Relaxed crystal structures

LiZnBeAlSe4 (Pc), relaxed in r2SCAN+rVV10:
{"group": "Pn", "cell": {"a": 7.834, "b": 6.724, "c": 6.401, "beta": 90.15}, "sites": [["Zn", "2a", 0, 0.8401, 0], ["Be", "2a", 0.5022, 0.8308, -0.0004], ["Li", "2a", 0.2533, 0.3373, 0], ["Al", "2a", 0.7509, 0.324, -0.001], ["Se", "2a", 0.0061, 0.8554, 0.3831], ["Se", "2a", 0.4972, 0.8256, 0.3507], ["Se", "2a", 0.2369, 0.3352, 0.3893], ["Se", "2a", 0.7654, 0.3132, 0.373]]}

ZnBe4Se4S (P21), relaxed in r2SCAN+rVV10:
{"group": "P2_1", "cell": {"a": 6.326, "b": 6.023, "c": 9.679, "beta": 108.93}, "sites": [["Zn", "2a", 0.9314, 0, 0.1988], ["Be", "2a", 0.3361, -0.0009, 0.0031], ["Be", "2a", 0.5358, 0.0123, 0.4126], ["Be", "2a", 0.1487, -0.0037, 0.6006], ["Be", "2a", 0.7125, -0.0029, 0.7832], ["Se", "2a", 0.9363, 0.4004, 0.1998], ["Se", "2a", 0.3506, 0.3665, 0.0192], ["S", "2a", 0.5381, 0.3729, 0.4055], ["Se", "2a", 0.1368, 0.3683, 0.5832], ["Se", "2a", 0.7034, 0.3684, 0.7918]]}

Zn2Be8Se7S3 (P1), relaxed in r2SCAN+rVV10:
{"group": "P1", "cell": {"a": 6.28, "b": 6.008, "c": 9.621, "alpha": 90, "beta": 109.08, "gamma": 90.01}, "sites": [["Zn", "1a", 0.932, 0.011, 0.201], ["Zn", "1a", 0.0709, 0.5109, 0.7996], ["Be", "1a", 0.328, 0.9919, 0.993], ["Be", "1a", 0.6748, 0.4918, 0.0065], ["Be", "1a", 0.5326, 0.0077, 0.4016], ["Be", "1a", 0.467, 0.4889, 0.588], ["Be", "1a", 0.1342, 0.991, 0.6084], ["Be", "1a", 0.8516, 0.4887, 0.3903], ["Be", "1a", 0.7381, 0.9913, 0.7934], ["Be", "1a", 0.2709, 0.4892, 0.2129], ["S", "1a", 0.9356, 0.3969, 0.2006], ["S", "1a", 0.0662, 0.8966, 0.8011], ["S", "1a", 0.5348, 0.3652, 0.3994], ["Se", "1a", 0.4635, 0.8642, 0.5967], ["Se", "1a", 0.3487, 0.3613, 0.0172], ["Se", "1a", 0.6542, 0.861, 0.9847], ["Se", "1a", 0.1317, 0.3612, 0.5823], ["Se", "1a", 0.8622, 0.8617, 0.4146], ["Se", "1a", 0.713, 0.3615, 0.7978], ["Se", "1a", 0.2877, 0.8621, 0.1999]]}

Zn2Be8Se7S3 (P2), relaxed in r2SCAN+rVV10:
{"group": "P2", "cell": {"a": 8.142, "b": 5.165, "c": 8.157, "beta": 89.79}, "sites": [["Zn", "1a", 0, 0.015, 0], ["Zn", "1d", 0.5, 0.5067, 0.5], ["Be", "2e", 0.1929, 0.0092, 0.394], ["Be", "2e", 0.5966, 0.0035, 0.1883], ["Be", "2e", 0.3036, 0.4833, 0.0995], ["Be", "2e", 0.909, 0.4934, 0.2998], ["S", "1c", 0.5, 0.2481, 0], ["S", "2e", 0.1086, 0.2683, 0.2097], ["Se", "1b", 0, 0.75, 0.5], ["Se", "2e", 0.2873, 0.2309, 0.6086], ["Se", "2e", 0.2094, 0.7282, 0.8961], ["Se", "2e", 0.3907, 0.7691, 0.2842]]}

Zn2Be8Se7S3 (P1), relaxed in r2SCAN+rVV10:
{"group": "P1", "cell": {"a": 8.144, "b": 5.168, "c": 8.151, "alpha": 89.84, "beta": 89.92, "gamma": 89.88}, "sites": [["Zn", "1a", 0.004, 0.01, 0.008], ["Zn", "1a", 0.4963, 0.5002, 0.51], ["Be", "1a", 0.1958, 0.0202, 0.404], ["Be", "1a", 0.4026, -0.0033, 0.7942], ["Be", "1a", 0.5983, -0.003, 0.1967], ["Be", "1a", 0.7961, 0.9866, 0.6045], ["Be", "1a", 0.6917, 0.5129, 0.8943], ["Be", "1a", 0.9079, 0.4897, 0.3025], ["Be", "1a", 0.1055, 0.4864, 0.6936], ["Be", "1a", 0.2962, 0.494, 0.1046], ["S", "1a", 0.108, 0.2696, 0.2153], ["S", "1a", 0.2898, 0.2294, 0.6073], ["S", "1a", 0.6033, 0.769, 0.7112], ["Se", "1a", 0.4974, 0.2496, -0.0029], ["Se", "1a", 0.7096, 0.229, 0.3964], ["Se", "1a", 0.8911, 0.2671, 0.7889], ["Se", "1a", 0.2111, 0.7293, 0.8925], ["Se", "1a", 0.3892, 0.7696, 0.2931], ["Se", "1a", 0.7905, 0.7293, 0.1069], ["Se", "1a", 0.0017, 0.7488, 0.5005]]}
